Relaxed surfaces of V4AlC3 (P63/mmc)

Miller indices refer to the conventional cell with roughly a = 2.9 Å, c = 22.8 Å. A slab's termination, or an adsorbate's site, needn't be the most stable one. Unless it was free, the lattice is the bulk crystal's, which may come from another functional.

A (10-10) slab (6 Al, 18 C and 24 V atoms), relaxed in r2SCAN:
48
Lattice="2.9066 0 0 0 22.7133 0 0 0 26.307" pbc="T T F"
Al 0 17.035 7.556
V 1.453 14.956 8.464
V 1.453 19.114 8.464
C 0 13.78 8.976
C 0 20.29 8.976
V 1.453 12.657 9.982
V 1.453 21.413 9.982
Al 1.453 17.035 10.093
C 0 11.372 10.584
C 0 22.698 10.584
V 0 14.9 10.776
V 0 19.17 10.776
V 1.453 1.045 11.533
V 1.453 10.312 11.533
C 1.453 13.798 11.585
C 1.453 20.272 11.585
C 0 2.446 12.148
C 0 8.91 12.148
V 0 12.584 12.354
V 0 21.486 12.354
Al 0 17.035 12.572
V 1.453 3.411 13.023
V 1.453 7.946 13.023
C 1.453 0 13.153
C 1.453 11.357 13.153
V 1.453 14.767 13.284
V 1.453 19.303 13.284
Al 0 5.678 13.735
V 0 1.227 13.953
V 0 10.129 13.953
C 0 13.803 14.159
C 0 20.267 14.159
C 1.453 2.441 14.721
C 1.453 8.915 14.721
V 1.453 12.402 14.774
V 1.453 21.668 14.774
V 0 3.544 15.531
V 0 7.813 15.531
C 0 0.016 15.723
C 0 11.341 15.723
Al 1.453 5.678 16.214
V 1.453 1.3 16.325
V 1.453 10.057 16.325
C 0 2.423 17.331
C 0 8.933 17.331
V 1.453 3.599 17.842
V 1.453 7.757 17.842
Al 0 5.678 18.751

A (10-10) slab with O added as an adsorbate (12 Al, 36 C, 1 O and 48 V atoms), relaxed in r2SCAN with the first 72 atoms held:
97
Lattice="5.8132 0 0 0 22.7133 0 0 0 26.307" pbc="T T F"
Al 0 17.035 6.306
Al 2.907 17.035 6.306
V 1.453 14.956 7.214
V 4.36 14.956 7.214
V 1.453 19.114 7.214
V 4.36 19.114 7.214
C 0 13.78 7.726
C 2.907 13.78 7.726
C 0 20.29 7.726
C 2.907 20.29 7.726
V 1.453 12.657 8.732
V 4.36 12.657 8.732
V 1.453 21.413 8.732
V 4.36 21.413 8.732
Al 1.453 17.035 8.843
Al 4.36 17.035 8.843
C 0 11.372 9.334
C 2.907 11.372 9.334
C 0 22.698 9.334
C 2.907 22.698 9.334
V 0 14.9 9.526
V 2.907 14.9 9.526
V 0 19.17 9.526
V 2.907 19.17 9.526
V 1.453 1.045 10.283
V 4.36 1.045 10.283
V 1.453 10.312 10.283
V 4.36 10.312 10.283
C 1.453 13.798 10.335
C 4.36 13.798 10.335
C 1.453 20.272 10.335
C 4.36 20.272 10.335
C 0 2.446 10.898
C 2.907 2.446 10.898
C 0 8.91 10.898
C 2.907 8.91 10.898
V 0 12.584 11.104
V 2.907 12.584 11.104
V 0 21.486 11.104
V 2.907 21.486 11.104
Al 0 17.035 11.322
Al 2.907 17.035 11.322
V 1.453 3.411 11.773
V 4.36 3.411 11.773
V 1.453 7.946 11.773
V 4.36 7.946 11.773
C 1.453 0 11.903
C 4.36 0 11.903
C 1.453 11.357 11.903
C 4.36 11.357 11.903
V 1.453 14.767 12.034
V 4.36 14.767 12.034
V 1.453 19.303 12.034
V 4.36 19.303 12.034
Al 0 5.678 12.485
Al 2.907 5.678 12.485
V 0 1.227 12.703
V 2.907 1.227 12.703
V 0 10.129 12.703
V 2.907 10.129 12.703
C 0 13.803 12.909
C 2.907 13.803 12.909
C 0 20.267 12.909
C 2.907 20.267 12.909
C 1.453 2.441 13.471
C 4.36 2.441 13.471
C 1.453 8.915 13.471
C 4.36 8.915 13.471
V 1.453 12.402 13.524
V 4.36 12.402 13.524
V 1.453 21.668 13.524
V 4.36 21.668 13.524
V 0 3.538 14.279
V 2.907 3.554 14.297
V 0 7.814 14.286
V 2.907 7.812 14.312
C 0 0.014 14.472
C 2.907 0.013 14.47
C 0 11.347 14.461
C 2.907 11.352 14.467
Al 1.429 5.688 14.985
Al 4.384 5.688 14.985
V 1.453 1.294 15.071
V 4.36 1.294 15.071
V 1.464 10.058 15.072
V 4.349 10.058 15.072
C 0 8.976 15.981
C 0 2.406 16.076
C 2.907 2.401 16.091
C 2.907 8.955 16.122
V 1.453 3.572 16.59
V 4.36 3.572 16.59
V 1.399 7.79 16.65
V 4.414 7.79 16.65
Al 2.907 5.625 17.406
Al 0 5.486 17.625
O 0 7.227 17.959

A (10-10) slab with O added as an adsorbate (12 Al, 36 C, 1 O and 48 V atoms), relaxed in r2SCAN with the first 72 atoms held:
97
Lattice="5.8132 0 0 0 22.7133 0 0 0 26.307" pbc="T T F"
Al 0 17.035 6.306
Al 2.907 17.035 6.306
V 1.453 14.956 7.214
V 4.36 14.956 7.214
V 1.453 19.114 7.214
V 4.36 19.114 7.214
C 0 13.78 7.726
C 2.907 13.78 7.726
C 0 20.29 7.726
C 2.907 20.29 7.726
V 1.453 12.657 8.732
V 4.36 12.657 8.732
V 1.453 21.413 8.732
V 4.36 21.413 8.732
Al 1.453 17.035 8.843
Al 4.36 17.035 8.843
C 0 11.372 9.334
C 2.907 11.372 9.334
C 0 22.698 9.334
C 2.907 22.698 9.334
V 0 14.9 9.526
V 2.907 14.9 9.526
V 0 19.17 9.526
V 2.907 19.17 9.526
V 1.453 1.045 10.283
V 4.36 1.045 10.283
V 1.453 10.312 10.283
V 4.36 10.312 10.283
C 1.453 13.798 10.335
C 4.36 13.798 10.335
C 1.453 20.272 10.335
C 4.36 20.272 10.335
C 0 2.446 10.898
C 2.907 2.446 10.898
C 0 8.91 10.898
C 2.907 8.91 10.898
V 0 12.584 11.104
V 2.907 12.584 11.104
V 0 21.486 11.104
V 2.907 21.486 11.104
Al 0 17.035 11.322
Al 2.907 17.035 11.322
V 1.453 3.411 11.773
V 4.36 3.411 11.773
V 1.453 7.946 11.773
V 4.36 7.946 11.773
C 1.453 0 11.903
C 4.36 0 11.903
C 1.453 11.357 11.903
C 4.36 11.357 11.903
V 1.453 14.767 12.034
V 4.36 14.767 12.034
V 1.453 19.303 12.034
V 4.36 19.303 12.034
Al 0 5.678 12.485
Al 2.907 5.678 12.485
V 0 1.227 12.703
V 2.907 1.227 12.703
V 0 10.129 12.703
V 2.907 10.129 12.703
C 0 13.803 12.909
C 2.907 13.803 12.909
C 0 20.267 12.909
C 2.907 20.267 12.909
C 1.453 2.441 13.471
C 4.36 2.441 13.471
C 1.453 8.915 13.471
C 4.36 8.915 13.471
V 1.453 12.402 13.524
V 4.36 12.402 13.524
V 1.453 21.668 13.524
V 4.36 21.668 13.524
O 1.455 17.035 12.387
V 0 3.544 14.281
V 2.907 3.544 14.281
V 0 7.813 14.281
V 2.907 7.813 14.281
C 0 0.016 14.475
C 2.906 0.016 14.475
C 0 11.34 14.475
C 2.906 11.34 14.475
Al 1.454 5.678 14.964
Al 4.359 5.678 14.964
V 1.453 1.3 15.075
V 4.36 1.301 15.076
V 1.453 10.057 15.075
V 4.36 10.056 15.076
C 0 2.424 16.081
C 2.907 2.424 16.081
C 0 8.932 16.081
C 2.907 8.932 16.081
V 1.453 3.6 16.593
V 4.36 3.6 16.593
V 1.453 7.756 16.593
V 4.36 7.756 16.593
Al 0 5.678 17.502
Al 2.906 5.678 17.502

A (10-10) slab (12 Al, 36 C and 48 V atoms), relaxed in HSE06+D4 with the first 72 atoms held:
96
Lattice="5.8132 0 0 0 22.7133 0 0 0 26.307" pbc="T T F"
Al 0 17.035 6.306
Al 2.907 17.035 6.306
V 1.453 14.956 7.214
V 4.36 14.956 7.214
V 1.453 19.114 7.214
V 4.36 19.114 7.214
C 0 13.78 7.726
C 2.907 13.78 7.726
C 0 20.29 7.726
C 2.907 20.29 7.726
V 1.453 12.657 8.732
V 4.36 12.657 8.732
V 1.453 21.413 8.732
V 4.36 21.413 8.732
Al 1.453 17.035 8.843
Al 4.36 17.035 8.843
C 0 11.372 9.334
C 2.907 11.372 9.334
C 0 22.698 9.334
C 2.907 22.698 9.334
V 0 14.9 9.526
V 2.907 14.9 9.526
V 0 19.17 9.526
V 2.907 19.17 9.526
V 1.453 1.045 10.283
V 4.36 1.045 10.283
V 1.453 10.312 10.283
V 4.36 10.312 10.283
C 1.453 13.798 10.335
C 4.36 13.798 10.335
C 1.453 20.272 10.335
C 4.36 20.272 10.335
C 0 2.446 10.898
C 2.907 2.446 10.898
C 0 8.91 10.898
C 2.907 8.91 10.898
V 0 12.584 11.104
V 2.907 12.584 11.104
V 0 21.486 11.104
V 2.907 21.486 11.104
Al 0 17.035 11.322
Al 2.907 17.035 11.322
V 1.453 3.411 11.773
V 4.36 3.411 11.773
V 1.453 7.946 11.773
V 4.36 7.946 11.773
C 1.453 0 11.903
C 4.36 0 11.903
C 1.453 11.357 11.903
C 4.36 11.357 11.903
V 1.453 14.767 12.034
V 4.36 14.767 12.034
V 1.453 19.303 12.034
V 4.36 19.303 12.034
Al 0 5.678 12.485
Al 2.907 5.678 12.485
V 0 1.227 12.703
V 2.907 1.227 12.703
V 0 10.129 12.703
V 2.907 10.129 12.703
C 0 13.803 12.909
C 2.907 13.803 12.909
C 0 20.267 12.909
C 2.907 20.267 12.909
C 1.453 2.441 13.471
C 4.36 2.441 13.471
C 1.453 8.915 13.471
C 4.36 8.915 13.471
V 1.453 12.402 13.524
V 4.36 12.402 13.524
V 1.453 21.668 13.524
V 4.36 21.668 13.524
V 0 3.537 14.247
V 2.907 3.537 14.247
V 0 7.819 14.247
V 2.907 7.819 14.247
C 0 0.03 14.449
C 2.907 0.03 14.449
C 0 11.327 14.449
C 2.907 11.327 14.449
Al 1.453 5.678 14.891
Al 4.36 5.678 14.891
V 1.453 1.31 15.04
V 4.36 1.31 15.04
V 1.453 10.046 15.04
V 4.36 10.046 15.04
C 0 2.447 16.026
C 2.907 2.447 16.026
C 0 8.91 16.026
C 2.907 8.91 16.026
V 1.453 3.616 16.518
V 4.36 3.616 16.518
V 1.453 7.74 16.518
V 4.36 7.74 16.518
Al 0 5.678 17.437
Al 2.907 5.678 17.437

A (10-10) slab with O added as an adsorbate (12 Al, 36 C, 1 O and 48 V atoms), relaxed in HSE06+D4 with the first 72 atoms held:
97
Lattice="5.8132 0 0 0 22.7133 0 0 0 26.307" pbc="T T F"
Al 0 17.035 6.306
Al 2.907 17.035 6.306
V 1.453 14.956 7.214
V 4.36 14.956 7.214
V 1.453 19.114 7.214
V 4.36 19.114 7.214
C 0 13.78 7.726
C 2.907 13.78 7.726
C 0 20.29 7.726
C 2.907 20.29 7.726
V 1.453 12.657 8.732
V 4.36 12.657 8.732
V 1.453 21.413 8.732
V 4.36 21.413 8.732
Al 1.453 17.035 8.843
Al 4.36 17.035 8.843
C 0 11.372 9.334
C 2.907 11.372 9.334
C 0 22.698 9.334
C 2.907 22.698 9.334
V 0 14.9 9.526
V 2.907 14.9 9.526
V 0 19.17 9.526
V 2.907 19.17 9.526
V 1.453 1.045 10.283
V 4.36 1.045 10.283
V 1.453 10.312 10.283
V 4.36 10.312 10.283
C 1.453 13.798 10.335
C 4.36 13.798 10.335
C 1.453 20.272 10.335
C 4.36 20.272 10.335
C 0 2.446 10.898
C 2.907 2.446 10.898
C 0 8.91 10.898
C 2.907 8.91 10.898
V 0 12.584 11.104
V 2.907 12.584 11.104
V 0 21.486 11.104
V 2.907 21.486 11.104
Al 0 17.035 11.322
Al 2.907 17.035 11.322
V 1.453 3.411 11.773
V 4.36 3.411 11.773
V 1.453 7.946 11.773
V 4.36 7.946 11.773
C 1.453 0 11.903
C 4.36 0 11.903
C 1.453 11.357 11.903
C 4.36 11.357 11.903
V 1.453 14.767 12.034
V 4.36 14.767 12.034
V 1.453 19.303 12.034
V 4.36 19.303 12.034
Al 0 5.678 12.485
Al 2.907 5.678 12.485
V 0 1.227 12.703
V 2.907 1.227 12.703
V 0 10.129 12.703
V 2.907 10.129 12.703
C 0 13.803 12.909
C 2.907 13.803 12.909
C 0 20.267 12.909
C 2.907 20.267 12.909
C 1.453 2.441 13.471
C 4.36 2.441 13.471
C 1.453 8.915 13.471
C 4.36 8.915 13.471
V 1.453 12.402 13.524
V 4.36 12.402 13.524
V 1.453 21.668 13.524
V 4.36 21.668 13.524
V 0 3.528 14.249
V 2.907 3.544 14.265
V 0 7.819 14.264
V 2.907 7.819 14.281
C 0 0.026 14.446
C 2.907 0.026 14.444
C 0 11.339 14.432
C 2.907 11.346 14.443
Al 1.43 5.688 14.901
Al 4.383 5.688 14.901
V 1.454 1.301 15.034
V 4.36 1.301 15.034
V 1.466 10.057 15.031
V 4.348 10.057 15.031
C 0 8.983 15.932
C 0 2.422 16.024
C 2.907 2.412 16.038
C 2.907 8.952 16.062
V 1.458 3.585 16.511
V 4.355 3.585 16.511
V 1.395 7.793 16.561
V 4.418 7.793 16.561
Al 2.907 5.637 17.308
Al 0 5.488 17.515
O 0 7.224 17.853
